Relaxed surfaces of Nb3AsGe5 (C2)

Miller indices refer to the conventional cell with roughly a = 5.0 Å, b = 8.6 Å, c = 6.8 Å, beta = 90.2°. A slab's termination, or an adsorbate's site, needn't be the most stable one. Unless it was free, the lattice is the bulk crystal's, which may come from another functional.

A (20-1) slab (5 As, 25 Ge and 15 Nb atoms), relaxed in r2SCAN+rVV10:
45
Lattice="8.3741 0 0 3.9395 7.3895 0 0 0 24.923" pbc="T T F"
As 7.911 2.6 7.264
Ge 4.458 3.469 7.445
Ge 11.226 5.86 7.421
Ge 5.986 5.519 7.536
Nb 5.858 0.998 7.669
Ge 3.224 1.197 7.923
Nb 0.659 0.38 7.963
Ge 8.637 6.009 8.05
Nb 10.133 3.567 8.224
Ge 5.809 2.705 9.658
Ge 7.274 0.16 9.84
Nb 4.329 5.126 9.812
As 6.127 7.059 10.033
Ge 9.039 2.097 10.11
Nb 7.588 4.63 10.132
Ge 3.262 2.725 10.392
Nb 4.707 0.31 10.485
Ge 10.137 5.275 10.458
Nb 7.268 1.868 12.108
Ge 5.782 4.295 12.098
Ge 4.292 6.791 12.105
Nb 2.141 1.336 12.462
As 9.028 3.814 12.462
Ge 7.586 6.217 12.462
Ge 4.69 2.005 12.818
Nb 3.199 4.452 12.815
Ge 10.131 6.905 12.825
Nb 5.779 5.979 14.438
Ge 8.762 1 14.531
Ge 7.217 3.523 14.465
Ge 2.164 2.996 14.813
Nb 8.985 5.469 14.791
As 3.59 0.511 14.89
Nb 6.142 1.188 15.111
Ge 4.703 3.643 15.083
Ge 11.521 6.133 15.265
Nb 8.726 2.723 16.699
Ge 7.275 5.192 16.873
Ge 1.755 0.315 17
Nb 3.682 2.194 16.96
Nb 4.63 5.286 17.254
Ge 8.954 7.3 17.387
Ge 7.544 0.295 17.478
Ge 6.189 2.838 17.502
As 10.625 4.228 17.659

A (201) slab (5 As, 25 Ge and 15 Nb atoms), relaxed in r2SCAN+rVV10:
45
Lattice="8.4074 0 0 -3.9903 7.4001 0 0 0 24.8993" pbc="T T F"
Ge 3.262 2.327 7.41
Ge -2.163 7.156 7.356
Ge 2.213 5.642 7.549
As 0.679 2.709 7.613
Nb 4.709 4.703 7.637
Nb 7.733 0.44 7.978
Ge 5.803 2.287 7.995
Ge -1.15 4.853 8.119
Nb 0.318 7.322 8.315
Ge 3.209 3.897 9.625
Nb 1.753 1.436 9.743
Ge 4.806 6.368 9.795
Ge -0.82 2.142 10.045
Nb 0.659 4.579 10.054
As 2.226 7.074 10.114
Ge 4.355 1.653 10.434
Ge -1.134 6.513 10.531
Nb 5.799 4.051 10.556
Ge 1.81 3.124 12.037
Ge 0.29 0.654 12.051
Nb 3.23 5.582 12.068
Nb 6.144 1.331 12.45
As -0.764 3.844 12.45
Ge 0.674 6.252 12.45
Nb 2.861 0.784 12.832
Ge 4.336 3.257 12.848
Ge -2.619 5.768 12.862
Nb 0.294 2.318 14.343
Ge 1.761 4.785 14.368
Ge 3.286 7.31 14.465
As 4.651 0.609 14.785
Nb -0.792 5.445 14.845
Ge 6.172 2.987 14.854
Ge 2.805 2.544 15.104
Nb 4.33 4.916 15.157
Ge -2.603 7.366 15.275
Nb 1.784 6.447 16.584
Ge 0.308 3.983 16.78
Ge 7.147 1.485 16.905
Nb 4.605 2.307 16.921
Nb 1.385 1.669 17.262
As -2.447 4.575 17.287
Ge -0.594 7.317 17.35
Ge 2.816 4.185 17.543
Ge 4.398 6.667 17.489

A (13-1) slab (5 As, 25 Ge and 15 Nb atoms), relaxed in r2SCAN+rVV10 with the first 9 atoms held:
45
Lattice="8.3556 0 0 -3.9685 7.4118 0 0 0 24.9595" pbc="T T F"
Nb 2.925 0.756 12.115
Ge 4.387 3.217 12.13
As -2.506 5.734 12.065
Ge 5.488 0.061 12.469
Ge 6.919 2.529 12.483
Nb 0.006 5.025 12.501
Ge 0.362 0.647 12.888
Ge 1.855 3.106 12.895
Nb 3.338 5.55 12.877
Ge 2.961 3.951 7.409
As 4.388 6.636 7.366
Ge 3.99 0.643 7.594
Nb 1.474 1.619 7.72
Ge 5.533 3.598 7.655
Ge 0.414 4.071 7.971
Nb -1.538 5.915 7.975
Ge 7.267 1.558 8.154
Nb 1.937 6.386 8.303
As 2.979 2.491 9.646
Nb 4.377 4.941 9.791
Ge -2.525 7.362 9.852
Ge -1.381 4.179 10.028
Nb 5.467 1.771 10.107
Ge 0.011 6.697 10.132
Ge 1.769 4.763 10.48
Nb 0.432 2.27 10.561
Ge 3.312 7.267 10.558
As 4.4 1.593 14.419
Nb 5.82 4.036 14.429
Ge -1.06 6.439 14.502
Ge 1.517 5.783 14.813
Nb 6.898 0.922 14.892
Ge 0.025 3.36 14.907
Nb 1.883 1.409 15.159
Ge 3.295 3.887 15.175
Ge 4.758 6.428 15.309
Nb 0.362 7.337 16.627
Ge 5.866 2.333 16.924
Nb 1.543 4.11 17.035
As -0.941 4.977 17.003
Ge 0.151 1.863 17.316
Nb 4.815 4.694 17.289
Ge 2.778 6.464 17.327
Ge -2.289 7.191 17.542
Ge 3.303 2.205 17.595

A (001) slab (2 As, 10 Ge and 6 Nb atoms), relaxed in r2SCAN+rVV10 with the first 6 atoms held:
18
Lattice="4.9716 0 0 2.4858 4.309 0 0 0 26.0726" pbc="T T F"
Nb 2.43 0.017 11.926
As 4.915 1.391 11.926
Ge 2.43 2.907 11.926
Nb 6.132 2.158 14.147
Ge 3.646 0.709 14.21
Ge 3.632 3.594 14.182
Ge 3.715 3.417 7.223
Ge 3.617 0.848 7.272
Nb 6.153 2.185 7.547
Ge 1.2 0.641 9.571
Ge 6.221 3.671 9.625
Nb 3.705 2.18 9.756
Nb 3.686 2.147 16.419
Ge 1.103 0.735 16.46
Ge 6.223 3.573 16.46
Nb 4.852 4.274 18.524
Ge 2.298 2.837 18.825
As 4.494 1.633 18.972

A (131) slab (5 As, 25 Ge and 15 Nb atoms), relaxed in r2SCAN+rVV10 with the first 11 atoms held:
45
Lattice="8.3741 0 0 -3.9931 7.4154 0 0 0 24.9243" pbc="T T F"
Ge 3.713 1.999 10.541
Ge 6.274 0.436 12.052
Nb -0.684 2.942 12.085
Ge 0.8 5.386 12.079
Ge 1.897 2.262 12.45
Nb -3.532 7.177 12.444
Ge 3.324 4.732 12.456
As 5.15 2.773 12.807
Nb 3.722 0.319 12.858
Ge -1.722 5.267 12.872
Ge 0.838 3.704 14.383
Ge 4.776 1.245 7.396
Ge -0.635 6.174 7.411
Ge 0.388 2.918 7.614
Nb 6.225 3.814 7.677
Ge 1.939 5.809 7.657
Nb 7.286 0.692 7.928
Ge -3.172 6.259 7.955
As 3.679 3.597 8.051
Nb 2.293 1.181 8.33
Ge -0.591 4.596 9.636
Ge 6.216 2.103 9.807
Nb 0.749 7.089 9.825
Nb 1.956 3.935 10.048
Ge 3.364 6.395 10.023
Ge 0.369 1.49 10.12
As -1.827 6.883 10.417
Nb 5.156 4.439 10.5
Nb 2.234 6.217 14.417
Ge 7.722 1.174 14.454
Ge 1.902 0.578 14.795
Nb 3.383 3.083 14.828
Ge 4.809 5.542 14.866
Nb -1.703 3.568 15.145
As -0.286 6.014 15.095
Ge 5.182 1.19 15.275
Nb 0.721 2.084 16.631
Ge 2.278 4.511 16.807
Ge 3.814 7.018 16.927
Nb -1.989 6.25 16.971
Nb 1.176 6.865 17.211
Ge 3.152 1.245 17.286
Ge 4.958 4.009 17.26
As 6.547 1.854 17.518
Ge -0.209 4.385 17.583

A (100) slab (10 As, 50 Ge and 30 Nb atoms), relaxed in r2SCAN+rVV10:
90
Lattice="8.618 0 0 0 13.5141 0 0 0 27.2514" pbc="T T F"
Ge 0.693 11.206 7.418
Ge 7.902 9.019 7.467
Ge 3.705 11.227 7.479
Ge 4.962 8.87 7.55
Nb 2.154 9.01 7.704
Nb 6.462 11.161 7.696
As 2.406 6.426 8.092
Ge 5.977 6.737 8.424
Ge 5.937 0.148 8.506
As 2.696 13.49 8.454
Nb 8.616 6.902 8.821
Nb 0.023 13.383 8.806
Ge 0.652 2.313 9.661
Ge 7.928 4.479 9.678
Ge 5.012 4.593 9.703
Ge 3.568 2.333 9.786
Nb 2.136 4.578 9.898
Ge 3.625 8.996 9.895
Nb 2.139 11.312 9.942
Ge 4.956 11.313 9.856
Nb 6.447 2.283 10
Ge 0.726 9.072 10.027
Nb 6.464 9.069 10.01
Ge 7.939 11.219 9.984
As 7.2 0.006 11.114
Ge 1.416 0.106 11.082
Nb 4.258 0.074 11.079
Ge 1.501 6.833 11.113
As 7.221 6.765 11.1
Nb 4.401 6.791 11.188
Ge 0.691 4.566 12.238
Ge 7.956 2.328 12.288
Ge 3.626 4.513 12.301
Nb 6.458 4.578 12.34
Nb 2.174 2.284 12.388
Ge 5.007 2.313 12.355
Ge 0.719 11.327 12.415
Ge 3.615 11.301 12.4
Nb 6.464 11.324 12.439
Nb 2.162 9.057 12.471
Ge 5.013 9.077 12.451
Ge 7.934 9.081 12.458
As 2.899 0.062 13.626
Ge 5.693 0.062 13.626
Nb 8.589 0.062 13.626
Nb 0.044 6.819 13.626
As 2.959 6.819 13.626
Ge 5.746 6.819 13.626
Ge 0.719 2.311 14.836
Nb 6.464 2.314 14.813
Nb 2.162 4.581 14.78
Ge 5.013 4.561 14.8
Ge 7.934 4.557 14.793
Ge 3.615 2.337 14.851
Nb 6.458 9.061 14.911
Ge 5.007 11.325 14.896
Nb 2.174 11.355 14.863
Ge 0.691 9.072 15.013
Ge 3.626 9.125 14.95
Ge 7.956 11.31 14.964
As 7.2 0.118 16.138
Ge 1.501 6.805 16.138
Nb 4.401 6.847 16.064
Ge 1.416 0.018 16.169
Nb 4.258 0.05 16.173
As 7.221 6.873 16.151
Ge 0.726 4.566 17.225
Nb 6.464 4.57 17.242
Nb 2.139 2.326 17.309
Ge 7.939 2.419 17.267
Nb 6.447 11.355 17.251
Ge 4.956 2.325 17.395
Ge 3.625 4.642 17.356
Nb 2.136 9.06 17.354
Ge 5.012 9.045 17.548
Ge 3.568 11.305 17.465
Ge 7.928 9.159 17.574
Ge 0.652 11.325 17.59
Nb 0.023 0.255 18.445
Nb 8.616 6.736 18.431
Ge 5.937 13.49 18.746
As 2.696 0.148 18.797
Ge 5.977 6.901 18.827
As 2.406 7.212 19.159
Nb 2.154 4.628 19.547
Nb 6.462 2.477 19.555
Ge 4.962 4.768 19.701
Ge 0.693 2.432 19.833
Ge 3.705 2.411 19.773
Ge 7.902 4.619 19.784
